Relaxed structures from a DFT study of H at the coincidence interface of Mo(110) with Ta-terminated WC-type TaN(0001)

They can include metastable forms and reference structures, such as a clean host or a free molecule. Learned potentials proposed many of the starting structures, and made any amorphous part.

A periodic cell (HMo90N42Ta56), relaxed in r2SCAN with the first 43 atoms held:
189
Lattice="0 7.7175 0 -13.6428 0 0 -0.8689 -1.413 24.5561" pbc="T T T"
Mo -1.758 2.197 0.004
N -2.921 0.584 20.647
N -0.978 2.755 20.648
N -3.889 3.339 20.65
N -1.952 5.534 20.647
N -7.773 -1.166 20.66
N -10.701 -0.664 20.681
N -13.643 -0.034 20.654
N -5.828 1.098 20.654
N -8.746 1.564 20.668
N -11.68 2.104 20.679
N -6.8 3.826 20.656
N -9.723 4.302 20.677
N -12.662 4.89 20.669
N -4.857 6.083 20.653
Ta -3.247 -0.994 22.13
Ta -6.16 -0.54 22.134
Ta -9.056 -0.163 22.14
Ta -11.999 0.39 22.127
Ta -1.297 1.133 22.113
Ta -4.219 1.757 22.135
Ta -7.124 2.152 22.134
Ta -10.029 2.562 22.143
Ta -12.984 3.204 22.12
Ta -2.275 3.939 22.121
Ta -5.192 4.478 22.135
Ta -8.088 4.849 22.136
Ta -11.01 5.319 22.138
Ta -13.963 6.031 22.116
Mo -5.319 0.777 24.472
Mo -13.533 0.854 24.507
Mo -8.064 0.914 24.455
Mo -10.793 0.975 24.521
Mo -3.522 3.332 24.538
Mo -14.448 3.413 24.513
Mo -6.231 3.389 24.458
Mo -11.696 3.512 24.545
Mo -8.98 3.528 24.464
Mo -4.416 5.9 24.501
Mo -12.614 6.034 24.532
Mo -7.147 6.01 24.453
Mo -1.721 5.962 24.546
Mo -9.89 6.125 24.488
Mo -8.1 0.998 2.145
Mo -5.385 0.969 2.137
Mo -6.289 3.553 2.133
Mo -7.195 6.136 2.136
Mo -13.561 0.97 2.214
Mo -10.833 1 2.181
Mo -2.659 0.952 2.179
Mo -3.572 3.528 2.166
Mo -0.827 3.531 2.201
Mo -11.746 3.566 2.199
Mo -9.006 3.574 2.157
Mo -12.656 6.127 2.214
Mo -9.917 6.147 2.168
Mo -4.48 6.106 2.151
Mo -1.742 6.098 2.187
Mo -4.481 2.246 4.384
Mo -1.75 2.247 4.4
Mo -12.647 2.252 4.405
Mo -9.914 2.261 4.399
Mo -7.2 2.258 4.384
Mo -13.564 4.824 4.406
Mo -10.821 4.83 4.403
Mo -8.103 4.834 4.389
Mo -5.391 4.823 4.381
Mo -2.662 4.815 4.393
Mo -11.731 7.399 4.404
Mo -9.008 7.408 4.395
Mo -6.296 7.401 4.382
Mo -3.572 7.387 4.387
Mo -0.837 7.396 4.405
Mo -5.389 0.945 6.635
Mo -2.664 0.947 6.617
Mo -13.556 0.952 6.62
Mo -10.823 0.963 6.638
Mo -8.103 0.958 6.645
Mo -11.729 3.53 6.628
Mo -9.009 3.533 6.644
Mo -6.294 3.521 6.642
Mo -3.574 3.514 6.616
Mo -0.831 3.523 6.619
Mo -12.64 6.1 6.624
Mo -9.915 6.108 6.642
Mo -7.199 6.099 6.644
Mo -4.48 6.087 6.626
Mo -1.749 6.094 6.616
Mo -3.567 -0.375 8.836
Mo -0.828 -0.353 8.805
Mo -12.654 2.241 8.837
Mo -1.736 2.208 8.818
Mo -13.558 4.801 8.807
Mo -2.652 4.77 8.828
Mo -6.289 -0.356 8.884
Mo -11.736 -0.32 8.852
Mo -9.004 -0.324 8.889
Mo -7.193 2.228 8.894
Mo -4.474 2.199 8.856
Mo -9.908 2.251 8.877
Mo -10.819 4.825 8.864
Mo -8.099 4.813 8.895
Mo -5.385 4.779 8.867
Mo -2.665 0.865 11.015
Mo -3.562 3.395 11.039
Mo -11.729 3.592 11.04
Mo -1.756 5.982 10.992
Mo -12.645 6.107 11.04
Mo -5.355 0.837 11.105
Mo -13.567 0.922 11.068
Mo -10.832 1.05 11.076
Mo -8.093 0.971 11.13
Mo -6.264 3.447 11.123
Mo -0.831 3.466 11.076
Mo -9.01 3.588 11.124
Mo -4.458 5.962 11.07
Mo -7.177 6.067 11.129
Mo -9.924 6.192 11.107
H -1.645 -0.467 12.509
Ta -10.038 2.583 13.449
Ta -11.017 5.331 13.449
Ta -6.177 -0.51 13.457
Ta -9.07 -0.136 13.452
Ta -12.011 0.399 13.465
Ta -1.305 1.19 13.507
Ta -4.234 1.781 13.455
Ta -7.138 2.182 13.459
Ta -12.982 3.209 13.47
Ta -2.293 3.961 13.468
Ta -5.209 4.503 13.455
Ta -8.102 4.877 13.456
Ta -13.959 6.034 13.482
Ta -3.277 6.736 13.473
N -10.707 -0.649 14.91
N -13.648 -0.019 14.941
N -2.928 0.603 14.949
N -5.836 1.116 14.938
N -8.754 1.582 14.928
N -11.684 2.116 14.914
N -0.983 2.776 14.95
N -3.898 3.357 14.943
N -6.808 3.844 14.938
N -9.729 4.319 14.917
N -12.671 4.905 14.916
N -1.959 5.552 14.946
N -4.862 6.103 14.934
N -7.781 6.571 14.934
Ta -9.089 -0.058 16.35
Ta -10.064 2.69 16.348
Ta -11.038 5.447 16.347
Ta -6.167 -0.558 16.353
Ta -12.012 0.495 16.352
Ta -1.296 1.1 16.364
Ta -4.222 1.669 16.355
Ta -7.141 2.179 16.353
Ta -12.986 3.268 16.353
Ta -2.273 3.87 16.357
Ta -5.195 4.416 16.353
Ta -8.115 4.918 16.351
Ta -13.963 6.043 16.357
Ta -3.247 6.633 16.358
N -10.71 -0.615 17.796
N -13.635 -0.028 17.797
N -2.919 0.559 17.798
N -5.839 1.09 17.796
N -8.761 1.598 17.797
N -11.685 2.149 17.796
N -0.967 2.747 17.798
N -3.893 3.316 17.796
N -6.812 3.832 17.796
N -9.736 4.347 17.796
N -12.66 4.918 17.796
N -1.943 5.514 17.796
N -4.866 6.065 17.796
N -7.786 6.573 17.796
Ta -3.244 -1.095 19.238
Ta -6.164 -0.569 19.239
Ta -9.086 -0.067 19.243
Ta -12.009 0.488 19.242
Ta -1.293 1.092 19.237
Ta -4.218 1.659 19.239
Ta -7.137 2.17 19.24
Ta -10.06 2.682 19.245
Ta -12.984 3.261 19.24
Ta -2.269 3.86 19.236
Ta -5.191 4.407 19.239
Ta -8.111 4.908 19.241
Ta -11.035 5.439 19.244
Ta -13.96 6.035 19.238

A periodic cell (HMo89N42Ta56), relaxed in r2SCAN with the first 43 atoms held:
188
Lattice="0 7.7175 0 -13.6428 0 0 -0.8689 -1.413 24.5561" pbc="T T T"
Mo -1.758 2.197 0.004
N -2.921 0.584 20.647
N -0.978 2.755 20.648
N -3.889 3.339 20.65
N -1.952 5.534 20.647
N -7.773 -1.166 20.66
N -10.701 -0.664 20.681
N -13.643 -0.034 20.654
N -5.828 1.098 20.654
N -8.746 1.564 20.668
N -11.68 2.104 20.679
N -6.8 3.826 20.656
N -9.723 4.302 20.677
N -12.662 4.89 20.669
N -4.857 6.083 20.653
Ta -3.247 -0.994 22.13
Ta -6.16 -0.54 22.134
Ta -9.056 -0.163 22.14
Ta -11.999 0.39 22.127
Ta -1.297 1.133 22.113
Ta -4.219 1.757 22.135
Ta -7.124 2.152 22.134
Ta -10.029 2.562 22.143
Ta -12.984 3.204 22.12
Ta -2.275 3.939 22.121
Ta -5.192 4.478 22.135
Ta -8.088 4.849 22.136
Ta -11.01 5.319 22.138
Ta -13.963 6.031 22.116
Mo -5.319 0.777 24.472
Mo -13.533 0.854 24.507
Mo -8.064 0.914 24.455
Mo -10.793 0.975 24.521
Mo -3.522 3.332 24.538
Mo -14.448 3.413 24.513
Mo -6.231 3.389 24.458
Mo -11.696 3.512 24.545
Mo -8.98 3.528 24.464
Mo -4.416 5.9 24.501
Mo -12.614 6.034 24.532
Mo -7.147 6.01 24.453
Mo -1.721 5.962 24.546
Mo -9.89 6.125 24.488
Mo -5.386 0.967 2.142
Mo -6.293 3.551 2.139
Mo -7.196 6.134 2.139
Mo -13.562 0.966 2.221
Mo -10.836 0.998 2.185
Mo -8.102 0.996 2.151
Mo -2.661 0.95 2.181
Mo -3.572 3.525 2.173
Mo -0.828 3.527 2.205
Mo -11.749 3.563 2.204
Mo -9.008 3.572 2.162
Mo -12.655 6.123 2.218
Mo -9.92 6.145 2.174
Mo -4.482 6.105 2.155
Mo -1.743 6.095 2.193
Mo -12.648 2.246 4.42
Mo -4.485 2.24 4.393
Mo -1.75 2.237 4.414
Mo -9.919 2.257 4.407
Mo -7.202 2.255 4.39
Mo -13.567 4.818 4.413
Mo -10.825 4.824 4.415
Mo -8.109 4.833 4.402
Mo -5.393 4.82 4.392
Mo -2.665 4.809 4.402
Mo -11.735 7.393 4.422
Mo -9.012 7.405 4.402
Mo -6.301 7.398 4.391
Mo -3.574 7.382 4.396
Mo -0.843 7.389 4.411
Mo -13.553 0.947 6.64
Mo -5.394 0.939 6.643
Mo -2.664 0.941 6.632
Mo -11.734 3.519 6.644
Mo -3.575 3.511 6.632
Mo -0.837 3.517 6.625
Mo -12.646 6.093 6.629
Mo -4.483 6.081 6.637
Mo -1.742 6.087 6.635
Mo -10.828 0.95 6.651
Mo -8.124 0.952 6.663
Mo -9.015 3.522 6.652
Mo -6.301 3.516 6.651
Mo -9.927 6.09 6.663
Mo -7.209 6.093 6.657
Mo -0.826 -0.382 8.822
Mo -1.734 2.185 8.833
Mo -13.543 4.77 8.824
Mo -2.647 4.756 8.844
Mo -6.295 -0.361 8.892
Mo -3.569 -0.386 8.854
Mo -11.744 -0.331 8.869
Mo -9.016 -0.321 8.905
Mo -12.664 2.222 8.851
Mo -7.208 2.224 8.902
Mo -4.482 2.195 8.867
Mo -9.955 2.273 8.916
Mo -10.839 4.829 8.871
Mo -8.12 4.807 8.914
Mo -5.395 4.775 8.879
Mo -2.658 0.837 11.025
Mo -3.56 3.389 11.039
Mo -1.744 6.013 11.037
Mo -5.363 0.838 11.108
Mo -13.554 0.859 11.074
Mo -8.12 0.975 11.132
Mo -10.849 1.097 11.087
Mo -6.287 3.447 11.123
Mo -0.817 3.455 11.067
Mo -9.058 3.596 11.12
Mo -12.606 5.995 11.074
Mo -4.453 5.955 11.077
Mo -7.186 6.071 11.133
Mo -9.944 6.187 11.112
H -12.741 3.995 11.551
Ta -10.042 2.606 13.446
Ta -12.938 3.236 13.387
Ta -8.109 4.879 13.449
Ta -6.177 -0.51 13.456
Ta -9.069 -0.135 13.456
Ta -12.014 0.431 13.465
Ta -1.307 1.152 13.468
Ta -4.232 1.781 13.45
Ta -7.145 2.179 13.456
Ta -2.279 3.952 13.454
Ta -5.209 4.506 13.451
Ta -11.021 5.372 13.468
Ta -13.972 6.058 13.48
Ta -3.257 6.736 13.457
N -10.706 -0.638 14.919
N -13.646 -0.013 14.934
N -2.923 0.602 14.936
N -5.836 1.118 14.936
N -8.758 1.589 14.927
N -11.688 2.123 14.913
N -0.956 2.779 14.914
N -3.891 3.355 14.933
N -6.808 3.844 14.933
N -9.724 4.33 14.925
N -12.666 4.915 14.912
N -1.956 5.546 14.938
N -4.863 6.1 14.936
N -7.782 6.573 14.933
Ta -12.013 0.501 16.349
Ta -1.293 1.103 16.348
Ta -4.218 1.669 16.349
Ta -10.063 2.696 16.347
Ta -12.984 3.271 16.334
Ta -2.266 3.868 16.345
Ta -5.191 4.416 16.349
Ta -11.037 5.451 16.349
Ta -13.962 6.044 16.349
Ta -3.244 6.631 16.35
Ta -6.166 -0.558 16.351
Ta -9.089 -0.053 16.35
Ta -7.14 2.181 16.351
Ta -8.113 4.92 16.35
N -10.71 -0.611 17.797
N -13.636 -0.026 17.793
N -2.916 0.559 17.792
N -5.836 1.091 17.794
N -8.761 1.602 17.797
N -11.686 2.154 17.793
N -0.964 2.747 17.788
N -3.889 3.315 17.791
N -6.81 3.833 17.795
N -9.735 4.35 17.797
N -12.661 4.918 17.791
N -1.942 5.513 17.791
N -4.863 6.064 17.793
N -7.785 6.574 17.796
Ta -3.242 -1.095 19.234
Ta -6.162 -0.568 19.238
Ta -9.085 -0.066 19.243
Ta -12.01 0.49 19.24
Ta -1.293 1.092 19.231
Ta -4.216 1.659 19.235
Ta -7.136 2.17 19.239
Ta -10.06 2.683 19.243
Ta -12.984 3.262 19.234
Ta -2.267 3.86 19.231
Ta -5.189 4.407 19.236
Ta -8.11 4.909 19.24
Ta -11.036 5.441 19.243
Ta -13.96 6.036 19.234

A periodic cell (HMo90N42Ta56), relaxed in r2SCAN with the first 43 atoms held:
189
Lattice="0 7.7175 0 -13.6428 0 0 -0.8689 -1.413 24.5561" pbc="T T T"
Mo -1.758 2.197 0.004
N -2.921 0.584 20.647
N -0.978 2.755 20.648
N -3.889 3.339 20.65
N -1.952 5.534 20.647
N -7.773 -1.166 20.66
N -10.701 -0.664 20.681
N -13.643 -0.034 20.654
N -5.828 1.098 20.654
N -8.746 1.564 20.668
N -11.68 2.104 20.679
N -6.8 3.826 20.656
N -9.723 4.302 20.677
N -12.662 4.89 20.669
N -4.857 6.083 20.653
Ta -3.247 -0.994 22.13
Ta -6.16 -0.54 22.134
Ta -9.056 -0.163 22.14
Ta -11.999 0.39 22.127
Ta -1.297 1.133 22.113
Ta -4.219 1.757 22.135
Ta -7.124 2.152 22.134
Ta -10.029 2.562 22.143
Ta -12.984 3.204 22.12
Ta -2.275 3.939 22.121
Ta -5.192 4.478 22.135
Ta -8.088 4.849 22.136
Ta -11.01 5.319 22.138
Ta -13.963 6.031 22.116
Mo -5.319 0.777 24.472
Mo -13.533 0.854 24.507
Mo -8.064 0.914 24.455
Mo -10.793 0.975 24.521
Mo -3.522 3.332 24.538
Mo -14.448 3.413 24.513
Mo -6.231 3.389 24.458
Mo -11.696 3.512 24.545
Mo -8.98 3.528 24.464
Mo -4.416 5.9 24.501
Mo -12.614 6.034 24.532
Mo -7.147 6.01 24.453
Mo -1.721 5.962 24.546
Mo -9.89 6.125 24.488
Mo -8.1 1.004 2.145
Mo -5.384 0.975 2.136
Mo -6.29 3.558 2.131
Mo -7.195 6.142 2.134
Mo -4.48 6.112 2.149
Mo -13.561 0.977 2.214
Mo -10.834 1.006 2.18
Mo -2.659 0.958 2.178
Mo -3.572 3.534 2.165
Mo -0.827 3.538 2.201
Mo -11.746 3.572 2.199
Mo -9.007 3.58 2.156
Mo -12.656 6.133 2.214
Mo -1.741 6.104 2.188
Mo -9.918 6.153 2.168
Mo -12.648 2.264 4.404
Mo -9.915 2.273 4.399
Mo -7.2 2.27 4.381
Mo -4.483 2.257 4.381
Mo -1.751 2.259 4.4
Mo -13.565 4.836 4.405
Mo -10.821 4.841 4.402
Mo -8.103 4.845 4.386
Mo -5.39 4.835 4.379
Mo -2.663 4.827 4.393
Mo -11.732 7.411 4.403
Mo -9.008 7.419 4.392
Mo -6.297 7.411 4.38
Mo -3.572 7.399 4.387
Mo -0.838 7.407 4.404
Mo -13.557 0.971 6.618
Mo -10.822 0.98 6.633
Mo -8.104 0.974 6.641
Mo -5.39 0.962 6.631
Mo -2.666 0.965 6.614
Mo -11.731 3.55 6.63
Mo -9.007 3.549 6.641
Mo -6.295 3.539 6.637
Mo -3.574 3.535 6.617
Mo -0.834 3.541 6.618
Mo -12.641 6.118 6.621
Mo -9.915 6.124 6.64
Mo -7.199 6.115 6.64
Mo -4.483 6.106 6.623
Mo -1.752 6.113 6.617
Mo -11.73 -0.298 8.847
Mo -3.57 -0.348 8.837
Mo -0.829 -0.33 8.806
Mo -4.479 2.224 8.849
Mo -1.738 2.23 8.815
Mo -12.648 2.263 8.829
Mo -13.563 4.829 8.805
Mo -2.655 4.798 8.827
Mo -9.002 -0.305 8.886
Mo -6.292 -0.335 8.879
Mo -7.196 2.248 8.891
Mo -9.908 2.272 8.875
Mo -10.816 4.846 8.858
Mo -8.099 4.832 8.893
Mo -5.387 4.802 8.863
Mo -2.673 0.887 11.021
Mo -3.571 3.429 11.032
Mo -0.855 3.439 11.048
Mo -11.724 3.604 11.039
Mo -1.79 6.086 11.026
Mo -12.606 6.162 11.019
Mo -13.562 0.947 11.064
Mo -5.362 0.86 11.1
Mo -8.094 0.983 11.13
Mo -10.828 1.071 11.075
Mo -6.267 3.464 11.121
Mo -9.009 3.602 11.125
Mo -4.467 5.993 11.067
Mo -7.178 6.081 11.127
Mo -9.922 6.206 11.109
H -14.03 5.154 11.814
Ta -6.171 -0.508 13.458
Ta -9.065 -0.136 13.454
Ta -11.998 0.385 13.462
Ta -1.308 1.126 13.476
Ta -4.229 1.771 13.457
Ta -7.136 2.185 13.459
Ta -10.036 2.584 13.45
Ta -12.985 3.186 13.469
Ta -2.29 3.934 13.48
Ta -5.202 4.505 13.456
Ta -8.1 4.88 13.457
Ta -11.019 5.325 13.452
Ta -13.967 6.048 13.51
Ta -3.256 6.727 13.464
N -10.704 -0.654 14.914
N -13.644 -0.035 14.944
N -2.928 0.592 14.945
N -5.833 1.114 14.939
N -8.751 1.581 14.928
N -11.684 2.108 14.91
N -0.982 2.756 14.943
N -3.892 3.35 14.941
N -6.805 3.842 14.938
N -9.727 4.316 14.919
N -12.663 4.891 14.924
N -4.864 6.096 14.94
N -7.778 6.569 14.935
N -1.958 5.54 14.951
Ta -10.062 2.686 16.349
Ta -11.036 5.442 16.35
Ta -6.166 -0.563 16.354
Ta -9.087 -0.061 16.351
Ta -12.01 0.488 16.352
Ta -1.296 1.092 16.358
Ta -4.219 1.663 16.355
Ta -7.139 2.177 16.353
Ta -12.986 3.259 16.352
Ta -2.27 3.861 16.358
Ta -5.192 4.412 16.354
Ta -8.113 4.915 16.352
Ta -13.962 6.034 16.365
Ta -3.246 6.625 16.357
N -10.709 -0.618 17.797
N -13.634 -0.032 17.799
N -2.918 0.554 17.797
N -5.837 1.088 17.797
N -8.76 1.596 17.797
N -11.684 2.145 17.796
N -0.966 2.739 17.797
N -3.891 3.311 17.797
N -6.811 3.829 17.797
N -9.735 4.344 17.797
N -12.658 4.911 17.798
N -1.943 5.508 17.799
N -4.865 6.061 17.797
N -7.785 6.57 17.797
Ta -3.243 -1.098 19.238
Ta -6.163 -0.57 19.24
Ta -9.085 -0.069 19.243
Ta -12.009 0.486 19.242
Ta -1.293 1.089 19.236
Ta -4.217 1.657 19.239
Ta -7.136 2.168 19.24
Ta -10.06 2.68 19.245
Ta -12.984 3.258 19.24
Ta -2.269 3.857 19.237
Ta -5.19 4.405 19.239
Ta -8.111 4.907 19.242
Ta -11.034 5.437 19.245
Ta -13.96 6.032 19.24

A slab (HMo90N42Ta56), relaxed in r2SCAN with the first 43 atoms held:
189
Lattice="0 7.7175 0 -13.6428 0 0 0 0 35.09" pbc="T T F"
N -2.921 0.584 13.675
N -5.828 1.098 13.682
N -8.746 1.564 13.696
N -11.68 2.104 13.707
N -0.978 2.755 13.675
N -3.889 3.339 13.678
N -6.8 3.826 13.684
N -9.723 4.302 13.704
N -12.662 4.89 13.697
N -1.952 5.534 13.675
N -4.857 6.083 13.681
N -7.773 6.551 13.688
N -10.701 7.053 13.709
N 0 7.683 13.682
Ta -1.297 1.133 15.141
Ta -12.984 3.204 15.148
Ta -2.275 3.939 15.149
Ta -0.32 6.031 15.143
Ta -11.999 0.39 15.154
Ta -4.219 1.757 15.163
Ta -7.124 2.152 15.162
Ta -10.029 2.562 15.171
Ta -5.192 4.478 15.163
Ta -8.088 4.849 15.164
Ta -11.01 5.319 15.166
Ta -3.247 6.723 15.158
Ta -6.16 7.177 15.162
Ta -9.056 7.554 15.168
Mo -5.319 0.777 17.499
Mo -13.533 0.854 17.535
Mo -8.064 0.914 17.482
Mo -10.793 0.975 17.549
Mo -6.231 3.389 17.485
Mo -0.805 3.413 17.541
Mo -8.98 3.528 17.492
Mo -4.416 5.9 17.528
Mo -7.147 6.01 17.481
Mo -9.89 6.125 17.516
Mo -2.626 0.784 17.587
Mo -3.522 3.332 17.566
Mo -11.696 3.512 17.573
Mo -12.614 6.034 17.56
Mo -1.721 5.962 17.573
H -8.755 1.622 5.429
Ta -12.016 0.511 6.506
Ta -1.286 1.074 6.5
Ta -4.212 1.624 6.5
Ta -7.108 2.177 6.507
Ta -10.08 2.735 6.51
Ta -12.974 3.272 6.505
Ta -2.258 3.83 6.498
Ta -5.184 4.374 6.502
Ta -8.108 4.935 6.508
Ta -11.028 5.473 6.508
Ta -0.312 6.031 6.502
Ta -3.234 6.584 6.499
Ta -6.153 7.126 6.504
Ta -9.088 7.652 6.51
N -2.909 0.523 7.967
N -5.829 1.071 7.969
N -8.758 1.613 7.964
N -11.685 2.168 7.974
N -0.964 2.725 7.97
N -3.885 3.279 7.968
N -6.803 3.824 7.97
N -9.735 4.371 7.975
N -12.657 4.923 7.974
N -1.937 5.484 7.969
N -4.86 6.036 7.969
N -7.783 6.57 7.972
N -10.709 7.122 7.974
N -13.628 7.684 7.971
Ta -12.007 0.507 9.383
Ta -1.289 1.07 9.377
Ta -4.211 1.625 9.378
Ta -7.136 2.165 9.38
Ta -10.058 2.708 9.384
Ta -12.983 3.267 9.382
Ta -2.264 3.829 9.376
Ta -5.186 4.379 9.379
Ta -8.111 4.916 9.385
Ta -11.034 5.465 9.387
Ta -0.314 6.027 9.379
Ta -3.238 6.587 9.376
Ta -6.162 7.132 9.38
Ta -9.085 7.671 9.383
N -2.913 0.534 10.819
N -5.835 1.074 10.822
N -8.758 1.602 10.829
N -11.682 2.153 10.83
N -0.964 2.729 10.821
N -3.887 3.29 10.82
N -6.809 3.821 10.825
N -9.733 4.354 10.833
N -12.658 4.916 10.828
N -1.939 5.492 10.82
N -4.861 6.042 10.82
N -7.784 6.57 10.827
N -10.707 7.111 10.832
N -13.632 7.681 10.823
Ta -12.009 0.488 12.272
Ta -1.292 1.083 12.262
Ta -4.215 1.648 12.265
Ta -7.134 2.165 12.27
Ta -10.059 2.683 12.277
Ta -12.984 3.258 12.27
Ta -2.267 3.85 12.262
Ta -5.187 4.397 12.267
Ta -8.109 4.906 12.273
Ta -11.034 5.44 12.277
Ta -0.317 6.03 12.265
Ta -3.241 6.611 12.264
Ta -6.161 7.142 12.268
Ta -9.084 7.651 12.275
Mo -4.436 2.127 19.746
Mo -9.879 2.174 19.734
Mo -7.158 2.153 19.708
Mo -10.792 4.748 19.747
Mo -8.064 4.737 19.711
Mo -5.345 4.706 19.73
Mo -8.971 7.316 19.721
Mo -6.251 7.287 19.715
Mo -1.696 2.13 19.784
Mo -12.621 2.166 19.781
Mo -13.529 4.727 19.797
Mo -2.608 4.697 19.769
Mo -11.708 7.319 19.761
Mo -3.524 7.268 19.759
Mo -0.789 7.287 19.798
Mo -13.522 0.864 21.991
Mo -10.791 0.873 21.975
Mo -8.07 0.869 21.955
Mo -5.348 0.856 21.962
Mo -2.621 0.859 21.989
Mo -11.698 3.441 21.983
Mo -8.976 3.445 21.959
Mo -6.256 3.433 21.956
Mo -3.53 3.427 21.981
Mo -0.796 3.436 21.993
Mo -12.608 6.011 21.989
Mo -9.884 6.019 21.967
Mo -7.163 6.01 21.953
Mo -4.439 5.998 21.971
Mo -1.71 6.008 21.993
Mo -12.614 2.151 24.214
Mo -9.884 2.151 24.203
Mo -7.16 2.153 24.198
Mo -4.436 2.153 24.204
Mo -1.704 2.151 24.215
Mo -13.525 4.723 24.214
Mo -10.794 4.724 24.209
Mo -8.067 4.725 24.198
Mo -5.345 4.726 24.201
Mo -2.615 4.724 24.213
Mo -11.704 7.296 24.212
Mo -8.975 7.297 24.199
Mo -6.253 7.298 24.199
Mo -3.526 7.297 24.209
Mo -0.792 7.296 24.215
Mo -10.793 0.864 26.448
Mo -8.069 0.865 26.441
Mo -5.345 0.864 26.443
Mo -2.618 0.865 26.449
Mo -11.703 3.436 26.45
Mo -8.976 3.437 26.443
Mo -6.253 3.436 26.441
Mo -3.528 3.437 26.447
Mo -9.884 6.009 26.445
Mo -7.161 6.009 26.44
Mo -4.437 6.009 26.445
Mo -13.526 0.864 26.453
Mo -0.795 3.437 26.452
Mo -12.614 6.009 26.452
Mo -1.706 6.009 26.451
Mo -12.616 2.148 28.574
Mo -9.885 2.147 28.573
Mo -7.16 2.15 28.57
Mo -4.434 2.156 28.573
Mo -1.705 2.155 28.575
Mo -13.527 4.723 28.575
Mo -10.795 4.719 28.573
Mo -8.068 4.721 28.57
Mo -5.343 4.728 28.571
Mo -2.614 4.728 28.575
Mo -11.705 7.292 28.574
Mo -8.977 7.292 28.572
Mo -6.252 7.298 28.571
Mo -3.524 7.301 28.574
Mo -0.795 7.298 28.575
